Relaxed crystal structures

RbMn3O6 (C2/m), relaxed in r2SCAN+U:
{"group": "C2/m", "cell": {"a": 5.136, "b": 8.563, "c": 7.07, "beta": 106.44}, "sites": [["Rb", "2a", 0, 0, 0], ["Mn", "2d", 0, 0.5, 0.5], ["Mn", "4h", 0, 0.1651, 0.5], ["O", "4i", 0.1906, 0, 0.6539], ["O", "8j", 0.2277, 0.3316, 0.6403]]}

Mn5O6 (C2), relaxed in r2SCAN+U:
{"group": "C2", "cell": {"a": 5.41, "b": 9.136, "c": 5.38, "beta": 109.71}, "sites": [["Mn", "2a", 0, 0.1843, 0], ["Mn", "2a", 0, 0.8341, 0], ["Mn", "2b", 0, -0.0028, 0.5], ["Mn", "2b", 0, 0.341, 0.5], ["Mn", "2b", 0, 0.6667, 0.5], ["O", "4c", 0.2395, -0.0057, 0.3028], ["O", "4c", 0.2747, 0.331, 0.2569], ["O", "4c", 0.7969, 0.1866, 0.2743]]}

Mn7O8 (Fm-3m), relaxed in r2SCAN+U:
{"group": "Fm-3m", "cell": {"a": 8.792}, "sites": [["Mn", "4a", 0, 0, 0], ["Mn", "24d", 0, 0.25, 0.25], ["O", "8c", 0.25, 0.25, 0.25], ["O", "24e", 0.2195, 0, 0]]}

Mn5O6 (C2/m), relaxed in r2SCAN+U:
{"group": "C2/m", "cell": {"a": 5.504, "b": 9.001, "c": 5.484, "beta": 112.52}, "sites": [["Mn", "2a", 0, 0, 0], ["Mn", "4g", 0, 0.3405, 0], ["Mn", "4h", 0, 0.1728, 0.5], ["O", "4i", 0.268, 0, 0.7881], ["O", "8j", 0.2097, 0.1891, 0.2318]]}

MnO2 (P2/m), relaxed in r2SCAN+U:
{"group": "P2/m", "cell": {"a": 14.251, "b": 2.87, "c": 4.497, "beta": 93.16}, "sites": [["Mn", "1a", 0, 0, 0], ["Mn", "2n", 0.1743, 0.5, 0.9925], ["Mn", "2m", 0.3487, 0, 0.9737], ["Mn", "1h", 0.5, 0.5, 0.5], ["O", "2n", 0.0626, 0.5, 0.2079], ["O", "2m", 0.238, 0, 0.1961], ["O", "2n", 0.4043, 0.5, 0.1889], ["O", "2m", 0.1115, 0, 0.7853], ["O", "2n", 0.2842, 0.5, 0.7729], ["O", "2m", 0.4416, 0, 0.6879]]}
